Relaxed surfaces of Ca3TeO6 (R-3)

Miller indices refer to the conventional cell with roughly a = 9.5 Å, c = 11.2 Å. A slab's termination, or an adsorbate's site, needn't be the most stable one. Unless it was free, the lattice is the bulk crystal's, which may come from another functional.

A (11-20) slab (18 Ca, 36 O and 6 Te atoms), relaxed in r2SCAN with the first 23 atoms held:
60
Lattice="6.555 0 0 -0.3458 9.1405 0 0 0 29.029" pbc="T T F"
O 2.533 8.138 12.127
O 5.91 3.496 12.206
Ca 3.543 3.713 12.299
O 2.809 1.591 12.732
Ca 0.338 1.437 12.847
O 6.018 6.213 12.789
O 5.123 0.019 13.137
O 1.665 4.717 13.159
Te 3.277 0 13.742
Te -0.173 4.57 13.742
O 4.545 4.423 14.326
O 1.087 9.121 14.347
Ca 5.871 7.703 14.638
O 0.191 2.928 14.695
O 3.4 7.549 14.752
Ca 2.666 5.427 15.185
O 0.299 5.645 15.279
O 3.676 1.002 15.357
Ca 1.556 1.729 16.1
Ca 4.826 2.842 16.081
O 2.706 3.568 16.823
O 5.737 8.066 16.902
Ca 3.37 8.284 16.995
O 5.702 7.922 7.502
Ca 3.449 8.132 7.713
O 2.637 5.981 7.907
O 6.179 1.521 8.105
Ca 0.207 6.054 8.133
O 4.953 4.71 8.533
O 1.563 8.988 8.525
Te -0.309 9.07 8.963
Te 3.198 4.713 9.194
O 1.328 4.487 9.561
O 4.365 8.902 9.628
Ca 6.078 2.993 9.773
O 3.57 3.019 9.992
O -0.019 7.387 9.988
Ca 2.826 0.816 10.435
O 0.495 0.967 10.589
O 3.464 5.666 10.771
Ca 4.7 7.502 11.414
Ca 1.335 6.353 11.458
O 6.219 1.668 17.453
Ca 0.159 5.978 17.537
O 2.608 6.139 17.466
O 4.98 4.546 17.788
O 1.842 0.142 17.869
Te 0 0.025 18.423
Te 3.146 4.533 18.467
O 4.357 9.06 18.959
O 1.286 4.539 19.147
Ca 6.005 3.064 19.292
O 3.64 2.959 19.434
O -0.018 7.488 19.385
Ca 2.751 0.901 19.939
O 0.407 1.077 19.969
O 3.661 5.66 19.953
Ca 1.653 6.532 20.506
Ca 4.593 7.57 20.642
O 2.675 8.245 21.229

A (01-12) slab (18 Ca, 36 O and 6 Te atoms), relaxed in r2SCAN:
60
Lattice="6.555 0 0 0 9.3916 0 0 0 27.6176" pbc="T T F"
O 6.484 8.379 7.649
O 3.525 3.693 7.67
Ca 4.713 7.068 7.829
Ca 5.876 3.66 7.968
O 5.637 1.572 8.206
O 2.641 6.32 8.282
Ca 3.35 1.54 8.481
O 4.288 8.861 9.113
Te 6.193 0.023 9.179
O 1.129 4.079 9.189
Te 2.978 4.705 9.223
O 1.474 0.628 9.349
O 4.894 5.267 9.274
Ca 2.416 7.963 10.069
O 3.348 3.086 10.258
O 0.08 7.87 10.319
Ca 0.071 5.605 10.719
O 2.504 5.685 10.836
O 5.848 0.964 10.861
Ca 1.211 2.324 10.994
Ca 4.494 2.348 12.099
O 6.404 3.744 12.165
O 3.208 8.388 12.209
Ca 5.688 8.511 12.349
O 5.571 6.236 12.74
O 2.365 1.622 12.814
Ca 3.209 6.145 12.952
O 4.2 4.112 13.67
Te 2.759 0 13.809
O 4.607 0.598 13.829
Te 6.036 4.696 13.809
O 0.911 8.794 13.788
O 1.318 5.28 13.947
Ca 2.309 3.247 14.666
O 3.153 7.77 14.804
O 6.502 3.156 14.878
Ca 6.385 0.881 15.269
O 2.309 1.004 15.408
O 5.668 5.648 15.453
Ca 1.023 7.044 15.519
Ca 4.307 7.067 16.623
O 3.014 3.707 16.781
O 6.224 8.428 16.756
Ca 5.447 3.787 16.898
O 5.438 1.521 17.299
O 2.169 6.306 17.36
Ca 3.102 1.428 17.549
O 0.623 4.125 18.343
O 4.043 8.764 18.268
Te 2.539 4.687 18.395
O 4.388 5.313 18.429
Te 5.879 9.369 18.438
O 1.23 0.53 18.505
Ca 2.168 7.851 19.136
O 2.877 3.072 19.336
O 6.436 7.82 19.411
Ca 6.197 5.732 19.649
Ca 0.804 2.323 19.788
O 1.993 5.698 19.948
O 5.589 1.012 19.969

A (11-20) slab (18 Ca, 36 O and 6 Te atoms), relaxed in r2SCAN:
60
Lattice="6.555 0 0 -0.3458 9.1405 0 0 0 29.0884" pbc="T T F"
Ca 1.49 1.911 7.838
O 2.601 3.572 8.318
O 5.764 8.054 8.315
Ca 3.486 8.054 8.665
O 6.18 1.615 8.886
O 2.512 6.19 8.89
Ca 0.199 6.042 9.011
O 1.928 0.161 9.163
O 4.92 4.81 9.328
Te 3.086 4.601 9.835
Te -0.31 9.138 9.834
O 1.231 4.558 10.495
O 4.416 8.972 10.487
Ca 5.968 3.172 10.669
O 0.086 7.525 10.803
O 3.584 3.013 10.866
Ca 2.883 0.894 11.31
O 0.542 1.093 11.331
O 3.459 5.604 11.488
Ca 1.39 6.289 12.233
Ca 4.664 7.391 12.226
O 2.545 8.154 12.922
O 5.913 3.511 12.989
Ca 3.542 3.739 13.089
O 2.818 1.601 13.541
Ca 0.338 1.446 13.617
O 6.03 6.227 13.613
O 5.13 0.019 13.951
O 1.665 4.712 13.977
Te 3.277 0 14.544
Te -0.173 4.57 14.544
O 4.544 4.429 15.112
O 1.079 9.122 15.138
O 0.18 2.913 15.476
O 3.391 7.54 15.548
Ca 5.872 7.695 15.471
Ca 2.667 5.402 15.999
O 0.297 5.63 16.099
O 3.665 0.986 16.167
Ca 1.545 1.75 16.862
Ca 4.819 2.852 16.856
O 2.75 3.536 17.6
O 5.668 8.047 17.758
Ca 3.326 8.246 17.779
O 2.625 6.128 18.223
O 6.123 1.615 18.286
Ca 0.242 5.969 18.42
O 1.793 0.169 18.601
O 4.978 4.583 18.594
Te 6.519 0.002 19.255
Te 3.124 4.54 19.253
O 1.289 4.33 19.761
O 4.282 8.979 19.925
Ca 6.01 3.099 20.077
O 3.697 2.951 20.199
O 0.03 7.526 20.203
Ca 2.723 1.087 20.423
O 0.445 1.087 20.773
O 3.608 5.569 20.771
Ca 4.719 7.229 21.25

A (21-34) slab (30 Ca, 60 O and 10 Te atoms), relaxed in r2SCAN:
100
Lattice="6.555 0 0 0.3458 20.8892 0 0 0 24.2845" pbc="T T F"
O 5.842 12.507 7.636
Ca 0.375 6.555 7.704
O 4.468 10.323 7.709
Ca 4.813 2.733 7.767
O 1.558 20.519 7.77
O 2.682 1.968 7.907
O 2.428 6.936 7.893
Ca 3.46 12.469 7.955
O 6.401 4.365 8.073
O 0.19 8.927 8.108
O 6.424 16.831 8.088
Ca 2.645 9.045 8.219
Te 6.237 10.767 8.193
O 4.776 0.554 8.283
O 1.556 11.172 8.253
O 3.632 14.632 8.251
Te 2.92 0.119 8.362
Ca 6.098 14.781 8.39
O 3.698 19.194 8.428
Ca 1.554 18.073 8.47
Ca 4.968 17.657 9.489
O 4.257 4.017 9.626
Ca 6.527 0.261 9.658
O 5.677 6.353 9.697
Ca 3.273 6.176 9.759
O 1.303 14.236 9.833
O 2.772 16.701 9.895
Te 6.11 4.475 9.974
O 2.405 0.464 10.134
O 6.068 10.803 10.054
Te 3.151 14.829 10.094
O 6.53 2.595 10.191
Ca 2.381 2.803 10.212
O 3.418 8.567 10.276
O 3.529 12.872 10.27
O 6.862 18.928 10.278
O 1.4 4.929 10.351
Ca 5.82 8.457 10.477
O 4.992 15.271 10.451
Ca 1.43 12.047 10.734
Ca 4.659 11.568 11.743
O 4.568 18.651 11.685
O 5.564 0.083 11.799
O 1.075 8.166 11.814
Ca 6.77 15.068 11.82
O 5.804 4.599 11.877
O 2.663 15.005 11.971
Te 2.932 8.668 12.142
O 2.552 10.561 12.052
Ca 2.654 17.47 12.11
Te 6.382 19.112 12.142
O 3.311 6.774 12.233
Ca 3.555 20.755 12.174
O 3.201 2.33 12.313
O 6.614 12.736 12.407
Ca 5.648 2.267 12.465
Ca 1.205 5.767 12.541
O 4.788 9.169 12.471
O 0.3 17.252 12.485
O 1.641 19.573 12.599
Ca 4.434 5.288 13.551
O 0.871 2.064 13.834
Ca 6.598 8.878 13.808
O 4.464 12.406 13.934
O 2.334 4.463 14.015
O 2.445 8.768 14.008
O 5.902 19.297 14.006
Ca 3.482 14.532 14.072
O 5.888 14.74 14.094
Te 2.713 2.506 14.19
O 6.351 6.532 14.23
O 3.459 16.871 14.15
Te 6.309 12.86 14.31
O 3.091 0.634 14.389
O 4.561 3.099 14.451
Ca 2.591 11.159 14.526
O 0.186 10.982 14.587
Ca 5.891 17.074 14.626
O 1.606 13.318 14.659
Ca 1.241 20.567 14.796
Ca 4.655 20.152 15.815
Ca 6.32 2.554 15.894
Te 2.943 17.216 15.923
O 2.511 19.03 15.857
O 2.231 2.703 16.033
O 4.307 6.163 16.032
O 1.088 16.781 16.002
Te 6.181 6.568 16.092
Ca 3.219 8.29 16.066
O 5.994 0.504 16.197
O 5.673 8.408 16.177
O 6.018 12.97 16.211
Ca 2.403 4.866 16.33
O 3.435 10.399 16.391
O 3.181 15.367 16.377
Ca 1.051 14.602 16.517
O 4.651 17.706 16.515
O 6.576 4.828 16.648
O 1.395 7.012 16.575
Ca 5.488 10.78 16.58

A (12-32) slab (24 Ca, 48 O and 8 Te atoms), relaxed in r2SCAN:
80
Lattice="9.1471 0 0 -0.2478 11.4503 0 0 0 26.768" pbc="T T F"
O 4.223 2.751 7.553
Ca 3.603 0.679 7.925
O 2.651 9.934 8.468
O 8.417 2.291 8.612
Ca 7.091 3.946 8.588
O 5.064 10.848 8.813
O 5.111 5.027 8.911
O 2.387 4.381 9.031
Te 4.054 3.482 9.283
Ca 7.132 0.733 9.378
Ca 1.48 6.244 9.475
Te 4.092 9.36 9.489
O 5.646 8.333 9.643
O 2.961 1.87 9.753
O 5.691 2.52 9.776
Ca 0.801 2.951 9.974
O 8.583 5.038 10.03
O 3.113 7.737 9.96
O 8.388 10.657 10.302
Ca 7.714 8.524 10.585
Ca 4.905 6.315 10.754
O 4.075 4.08 11.184
O 3.783 10.039 11.217
O 0.397 7.123 11.317
Ca 2.592 0.424 11.398
O 0.54 1.383 11.682
O 6.956 6.634 11.715
O 6.984 0.728 11.803
Te 8.531 5.526 11.921
Ca 5.729 2.628 12.036
Ca 2.162 8.383 12.049
Te 8.402 11.263 12.109
O 0.991 4.501 12.182
O 0.924 10.306 12.421
O 7.522 3.986 12.504
O 7.354 9.676 12.565
O 3.777 6.801 12.807
Ca 5.273 10.769 12.919
O 3.98 1.076 12.994
Ca 3.086 4.505 13.168
Ca 0.248 2.677 13.6
O 8.501 6.105 13.774
Ca 6.96 7.863 13.849
O 8.705 0.38 13.961
O 4.88 8.955 14.203
O 4.96 3.196 14.264
O 2.162 8.326 14.347
O 2.344 2.681 14.586
Ca 6.752 4.553 14.732
Te 3.832 7.369 14.659
Ca 0.925 10.248 14.719
Te 3.951 1.655 14.847
O 5.497 6.453 14.965
O 5.525 0.548 15.053
O 2.795 5.799 15.086
Ca 0.743 6.757 15.369
O 2.938 0.058 15.451
O 8.407 3.101 15.584
O 8.451 8.593 15.551
Ca 7.577 0.866 16.014
Ca 4.52 10.108 16.183
O 3.846 7.975 16.466
O 3.898 2.143 16.737
Ca 2.534 4.231 16.794
O -0.026 10.895 16.808
O 6.79 4.662 16.992
O 0.374 5.311 17.015
O 6.588 10.298 17.125
Ca 1.854 0.938 17.293
Te 8.142 9.272 17.279
Ca 5.349 6.449 17.39
Te 8.428 3.7 17.485
O 0.948 2.801 17.737
O 7.37 2.154 17.857
O 7.17 7.783 17.955
Ca 5.39 3.236 18.18
O 4.065 4.89 18.156
O 0.436 8.698 18.3
Ca 8.878 6.502 18.843
O 8.259 4.431 19.215
